Relaxed crystal structures

Rh6CdIn5 (Cmmm), relaxed in r2SCAN:
{"group": "Cmmm", "cell": {"a": 4.526, "b": 13.584, "c": 6.406}, "sites": [["Rh", "4k", 0, 0, 0.2558], ["Rh", "8n", 0, 0.3311, 0.2508], ["Cd", "2b", 0.5, 0, 0], ["In", "2c", 0.5, 0, 0.5], ["In", "4i", 0, 0.1637, 0], ["In", "4j", 0, 0.1666, 0.5]]}

ScNiRhIn (F-43m), relaxed in r2SCAN:
{"group": "F-43m", "cell": {"a": 6.331}, "sites": [["In", "4a", 0, 0, 0], ["Sc", "4b", 0.5, 0.5, 0.5], ["Rh", "4c", 0.25, 0.25, 0.25], ["Ni", "4d", 0.75, 0.75, 0.75]]}

ScCoRhIn (F-43m), relaxed in r2SCAN:
{"group": "F-43m", "cell": {"a": 6.344}, "sites": [["In", "4a", 0, 0, 0], ["Sc", "4b", 0.5, 0.5, 0.5], ["Rh", "4c", 0.25, 0.25, 0.25], ["Co", "4d", 0.75, 0.75, 0.75]]}

HfTcRhIn (F-43m), relaxed in r2SCAN:
{"group": "F-43m", "cell": {"a": 6.457}, "sites": [["In", "4a", 0, 0, 0], ["Hf", "4b", 0.5, 0.5, 0.5], ["Rh", "4c", 0.25, 0.25, 0.25], ["Tc", "4d", 0.75, 0.75, 0.75]]}

YRhIn (P-62m), relaxed in r2SCAN:
{"group": "P-62m", "cell": {"a": 7.486, "c": 3.925}, "sites": [["Y", "3f", 0.5933, 0, 0], ["In", "3g", 0.256, 0, 0.5], ["Rh", "2d", "1/3", "2/3", 0.5], ["Rh", "1a", 0, 0, 0]]}

ScRh5In4 (C2/m), relaxed in r2SCAN:
{"group": "C2/m", "cell": {"a": 13.587, "b": 4.539, "c": 5.54, "beta": 105.93}, "sites": [["Sc", "2a", 0, 0, 0], ["In", "4i", 0.1988, 0, 0.7987], ["In", "4i", 0.4021, 0, 0.609], ["Rh", "2c", 0, 0, 0.5], ["Rh", "4i", 0.2003, 0, 0.3003], ["Rh", "4i", 0.3983, 0, 0.102]]}

LiRh5In4 (C2/m), relaxed in r2SCAN:
{"group": "C2/m", "cell": {"a": 13.438, "b": 4.472, "c": 5.481, "beta": 105.73}, "sites": [["Li", "2a", 0, 0, 0], ["In", "4i", 0.1955, 0, 0.8034], ["In", "4i", 0.4039, 0, 0.619], ["Rh", "2c", 0, 0, 0.5], ["Rh", "4i", 0.2022, 0, 0.3057], ["Rh", "4i", 0.3982, 0, 0.1034]]}

LiRh5In4 (C2/m), relaxed in PBEsol:
{"group": "C2/m", "cell": {"a": 13.361, "b": 4.448, "c": 5.452, "beta": 105.72}, "sites": [["Li", "2a", 0, 0, 0], ["In", "4i", 0.1957, 0, 0.8035], ["In", "4i", 0.4038, 0, 0.6179], ["Rh", "2c", 0, 0, 0.5], ["Rh", "4i", 0.2021, 0, 0.3056], ["Rh", "4i", 0.3984, 0, 0.1031]]}

NaRh5In4 (C2/m), relaxed in PBEsol:
{"group": "C2/m", "cell": {"a": 13.517, "b": 4.499, "c": 5.506, "beta": 105.97}, "sites": [["Na", "2a", 0, 0, 0], ["In", "4i", 0.1966, 0, 0.8014], ["In", "4i", 0.4045, 0, 0.623], ["Rh", "2c", 0, 0, 0.5], ["Rh", "4i", 0.206, 0, 0.3108], ["Rh", "4i", 0.3941, 0, 0.1101]]}

CaRh5In4 (C2/m), relaxed in PBEsol:
{"group": "C2/m", "cell": {"a": 13.636, "b": 4.554, "c": 5.546, "beta": 105.86}, "sites": [["Ca", "2a", 0, 0, 0], ["In", "4i", 0.1986, 0, 0.7988], ["In", "4i", 0.4035, 0, 0.6174], ["Rh", "2c", 0, 0, 0.5], ["Rh", "4i", 0.2063, 0, 0.3106], ["Rh", "4i", 0.3927, 0, 0.1106]]}

MgRh5In4 (C2/m), relaxed in r2SCAN:
{"group": "C2/m", "cell": {"a": 13.508, "b": 4.502, "c": 5.506, "beta": 105.73}, "sites": [["Mg", "2a", 0, 0, 0], ["In", "4i", 0.1975, 0, 0.8013], ["In", "4i", 0.4025, 0, 0.6113], ["Rh", "2c", 0, 0, 0.5], ["Rh", "4i", 0.2013, 0, 0.303], ["Rh", "4i", 0.3988, 0, 0.1021]]}

LiRh6In5 (C2/m), relaxed in PBEsol:
{"group": "C2/m", "cell": {"a": 8.911, "b": 6.321, "c": 7.048, "beta": 108.4}, "sites": [["Li", "2a", 0, 0, 0], ["In", "2b", 0, 0.5, 0], ["In", "4i", 0.1618, 0, 0.6735], ["In", "4i", 0.3253, 0, 0.3274], ["Rh", "4e", 0.25, 0.25, 0], ["Rh", "8j", 0.084, 0.2546, 0.336]]}

LiRh6In5 (C2/m), relaxed in r2SCAN:
{"group": "C2/m", "cell": {"a": 8.953, "b": 6.36, "c": 7.085, "beta": 108.39}, "sites": [["Li", "2a", 0, 0, 0], ["In", "2b", 0, 0.5, 0], ["In", "4i", 0.1614, 0, 0.6739], ["In", "4i", 0.3247, 0, 0.327], ["Rh", "4e", 0.25, 0.25, 0], ["Rh", "8j", 0.0841, 0.2551, 0.3365]]}

Rh6CuIn5 (C2/m), relaxed in PBEsol:
{"group": "C2/m", "cell": {"a": 8.908, "b": 6.306, "c": 7.026, "beta": 108.41}, "sites": [["Cu", "2a", 0, 0, 0], ["In", "2b", 0, 0.5, 0], ["In", "4i", 0.164, 0, 0.6721], ["In", "4i", 0.329, 0, 0.3307], ["Rh", "4e", 0.25, 0.25, 0], ["Rh", "8j", 0.0829, 0.2493, 0.3311]]}

NaRh6In5 (C2/m), relaxed in r2SCAN:
{"group": "C2/m", "cell": {"a": 9.03, "b": 6.404, "c": 7.151, "beta": 108.38}, "sites": [["Na", "2a", 0, 0, 0], ["In", "2b", 0, 0.5, 0], ["In", "4i", 0.1611, 0, 0.6731], ["In", "4i", 0.3238, 0, 0.3253], ["Rh", "4e", 0.25, 0.25, 0], ["Rh", "8j", 0.0856, 0.2595, 0.3426]]}

LiRh6In5 (Immm), relaxed in r2SCAN:
{"group": "Immm", "cell": {"a": 4.48, "b": 13.453, "c": 6.356}, "sites": [["Li", "2a", 0, 0, 0], ["In", "2c", 0.5, 0.5, 0], ["In", "4g", 0, 0.3321, 0], ["In", "4h", 0, 0.3409, 0.5], ["Rh", "4j", 0.5, 0, 0.2551], ["Rh", "8l", 0, 0.1679, 0.2517]]}

LiRh6In5 (P2/m), relaxed in r2SCAN:
{"group": "P2/m", "cell": {"a": 7.778, "b": 4.485, "c": 5.491, "beta": 89.91}, "sites": [["Li", "1a", 0, 0, 0], ["In", "2m", 0.3261, 0, 0.6724], ["In", "2n", 0.159, 0.5, 0.3182], ["In", "1e", 0.5, 0.5, 0], ["Rh", "1c", 0, 0, 0.5], ["Rh", "2m", 0.3358, 0, 0.1721], ["Rh", "2n", 0.1697, 0.5, 0.8284], ["Rh", "1h", 0.5, 0.5, 0.5]]}
